Relaxed crystal structures

BaSrBe4N4 (I422), relaxed in r2SCAN:
{"group": "I422", "cell": {"a": 5.627, "c": 8.042}, "sites": [["Ba", "2a", 0, 0, 0], ["Sr", "2b", 0, 0, 0.5], ["Be", "8j", 0.1277, 0.6277, 0.25], ["N", "8j", 0.3331, 0.8331, 0.25]]}

BaSrTi2N4 (P4mm), relaxed in r2SCAN:
{"group": "P4mm", "cell": {"a": 3.935, "c": 7.888}, "sites": [["Ba", "1a", 0, 0, 0.84], ["Sr", "1b", 0.5, 0.5, 0.1728], ["Ti", "1a", 0, 0, 0.4177], ["Ti", "1b", 0.5, 0.5, 0.583], ["N", "2c", 0.5, 0, 0.4979], ["N", "1a", 0, 0, 0.1864], ["N", "1b", 0.5, 0.5, 0.8129]]}

BaSrPdO3 (Imm2), relaxed in r2SCAN:
{"group": "Imm2", "cell": {"a": 4.049, "b": 3.7, "c": 13.065}, "sites": [["Pd", "2a", 0, 0, 0], ["O", "2b", 0.5, 0, 0.0139], ["O", "2a", 0, 0, 0.1559], ["O", "2a", 0, 0, 0.8404], ["Ba", "2a", 0, 0, 0.3543], ["Sr", "2a", 0, 0, 0.6468]]}

BaSrBe4N4 (P4/m), relaxed in r2SCAN:
{"group": "P4/m", "cell": {"a": 5.617, "c": 4.053}, "sites": [["Ba", "1a", 0, 0, 0], ["Sr", "1c", 0.5, 0.5, 0], ["Be", "4k", 0.1298, 0.6261, 0.5], ["N", "4k", 0.335, 0.8311, 0.5]]}

BaSrBe2Si2 (P-3m1), relaxed in r2SCAN:
{"group": "P-3m1", "cell": {"a": 4.076, "c": 9.587}, "sites": [["Ba", "1a", 0, 0, 0], ["Sr", "1b", 0, 0, 0.5], ["Be", "2d", "1/3", "2/3", 0.2619], ["Si", "2d", "1/3", "2/3", 0.7387]]}

BaSrBe2Si2 (P-6m2), relaxed in r2SCAN:
{"group": "P-6m2", "cell": {"a": 4.073, "c": 9.56}, "sites": [["Ba", "1a", 0, 0, 0], ["Sr", "1b", 0, 0, 0.5], ["Be", "2h", "1/3", "2/3", 0.2621], ["Si", "2i", "2/3", "1/3", 0.2598]]}

BaSrB4C4 (P4/m), relaxed in r2SCAN:
{"group": "P4/m", "cell": {"a": 5.411, "c": 4.323}, "sites": [["Ba", "1a", 0, 0, 0], ["Sr", "1c", 0.5, 0.5, 0], ["B", "4k", 0.1415, 0.6386, 0.5], ["C", "4k", 0.3436, 0.8411, 0.5]]}
